Relaxed structures from a DFT study of interstitial H in amorphous In-Ga-Zn oxide (In:Ga:Zn = 5:1:3)

They can include metastable forms and reference structures, such as a clean host or a free molecule. Learned potentials proposed many of the starting structures, and made any amorphous part.

A periodic cell (Ga8HIn40O96Zn24, charge -1), relaxed in HSE06:
169
Lattice="12.9606 0 0 0 12.9606 0 0 0 12.9606" pbc="T T T"
O 10.513 2.233 0.049
O 2.075 4.795 0.39
In 2.319 6.933 0.357
Zn 7.996 11.72 0.406
In 11.515 0.356 0.543
In 6.55 4.019 0.534
O 4.521 10.326 0.592
Zn 11.24 3.956 0.708
O 6.671 7.642 0.759
O 8.931 9.931 0.806
O 0.478 0.958 0.88
Ga 3.621 3.513 0.882
O 4.741 5.041 0.958
O 10.52 5.787 1.017
Zn 1.141 11.901 1.098
O 6.484 12.729 1.24
O 5.257 2.433 1.289
O 9.813 12.374 1.309
O 11.663 9.061 1.525
O 0.647 6.76 1.639
Zn 3.049 9.53 1.705
O 2.819 12.767 1.766
Ga 10.421 10.543 1.874
Zn 11.697 7.092 1.961
O 3.496 7.535 2.046
O 12.479 3.601 2.108
Zn 5.377 11.313 2.225
In 1.108 4.796 2.267
O 7.304 4.909 2.281
In 5.423 6.42 2.319
In 7.837 8.785 2.324
Zn 1.719 1.396 2.358
O 2.673 3.168 2.491
Zn 9.204 5.508 2.486
O 1.473 10.447 2.48
Zn 9.379 0.692 2.715
In 5.999 1.223 2.82
O 11.897 11.343 2.788
O 11.198 1.305 3.048
O 6.785 10.393 3.287
O 7.971 1.793 3.383
O 8.879 7.219 3.363
O 9.473 9.935 3.37
O 3.991 10.211 3.351
In 12.835 9.501 3.457
Ga 11.609 2.993 3.601
O 6.25 7.74 3.651
In 2.772 11.928 3.714
O 10.222 4.213 3.783
O 4.983 12.715 3.767
Zn 7.334 3.699 3.872
In 2.665 7.178 3.935
O 11.735 7.599 3.886
O 1.091 0.486 3.99
O 1.483 5.483 4.148
O 4.338 5.677 4.128
O 5.661 2.741 4.235
In 3.881 3.664 4.271
In 11.665 12.599 4.346
O 9.543 12.657 4.512
In 5.296 9.339 4.675
In 8.225 11.049 4.728
O 1.182 8.366 4.773
In 10.07 8.489 4.801
O 12.675 2.975 5.108
Zn 8.347 1.103 5.249
In 7.571 6.894 5.151
O 7.844 4.832 5.311
O 11.581 9.986 5.288
Ga 0.804 1.496 5.508
O 2.376 2.974 5.451
O 3.798 8.067 5.505
O 8.019 9.066 5.491
Zn 12.684 7.184 5.575
In 9.958 4.902 5.702
O 3.127 12.23 5.721
In 5.162 12.522 5.871
O 7.274 12.55 5.911
In 1.056 4.531 5.955
O 12.311 0.333 6.133
O 9.598 6.915 6.184
O 12.147 5.467 6.338
In 4.461 6.131 6.364
O 5.499 10.451 6.44
O 4.664 4.057 6.646
O 6.222 7.068 6.712
In 2.134 8.661 6.746
O 1.185 10.577 6.691
O 8.27 2.253 6.75
O 2.366 6.179 6.801
Ga 12.438 9.976 6.905
O 5.056 1.3 7.036
Zn 3.432 2.425 7.096
O 1.672 1.34 7.151
In 6.398 3.023 7.209
Zn 7.246 9.605 7.215
O 0.043 8.225 7.338
O 8.8 10.729 7.5
In 1.999 12.241 7.511
O 9.934 4.345 7.685
Zn 8.004 12.461 7.828
Zn 11.683 12.908 7.918
O 1.011 4.147 8.185
O 11.632 10.978 8.195
In 11.914 4.648 8.329
In 9.568 2.382 8.39
In 9.383 6.803 8.44
O 3.109 9.031 8.505
O 9.771 0.304 8.591
O 10.578 8.503 8.607
In 4.765 10.324 8.643
O 6.738 4.749 8.701
Ga 10.024 10.218 8.721
O 3.656 12.083 8.705
H 5.769 4.825 8.826
In 2.35 5.766 8.841
In 6.613 7.059 8.83
O 6.406 9.111 8.848
O 11.765 2.584 8.916
O 6.438 12.084 8.939
In 1.082 2.076 9.034
O 4.494 6.186 9.018
O 0.48 12.941 9.039
In 4.987 0.708 9.178
O 3.296 2.16 9.192
O 6.526 2.162 9.195
In 12.389 8.056 9.541
O 11.152 6.103 9.578
O 1.284 7.184 9.868
O 9.3 2.823 10.419
In 7.221 3.613 10.532
In 2.406 8.832 10.537
O 0.476 9.845 10.484
O 9.836 10.603 10.494
Zn 9.85 12.532 10.496
Zn 3.748 3.19 10.748
O 2.699 4.882 10.679
O 4.15 10.023 10.815
Zn 6.863 11.836 10.786
In 0.149 11.885 10.804
Ga 4.528 5.944 10.899
In 11.471 2.527 11.03
O 6.186 7.123 11.021
O 0.694 2.482 11.058
O 5.159 0.022 11.33
O 11.495 0.361 11.266
O 5.31 4.298 11.265
O 11.993 7.813 11.633
Zn 1.081 4.335 11.701
O 9.085 7.548 11.725
O 8.354 12.813 11.705
In 10.734 6.242 11.786
O 3.74 7.357 11.823
Zn 8.891 9.499 11.774
O 1.934 12.397 11.837
O 11.983 4.486 11.861
O 7.027 10.251 11.879
Zn 8.852 1.675 12.121
In 5.438 8.907 12.143
In 3.787 11.649 12.104
O 7.907 4.992 12.171
Ga 7.54 6.766 12.244
Zn 1.696 1.319 12.343
O 7.12 2.399 12.328
O 3.284 2.372 12.451
In 12.794 9.316 12.715
Zn 5.745 1.087 12.819
O 1.873 8.949 12.811
O 12.53 11.383 12.872
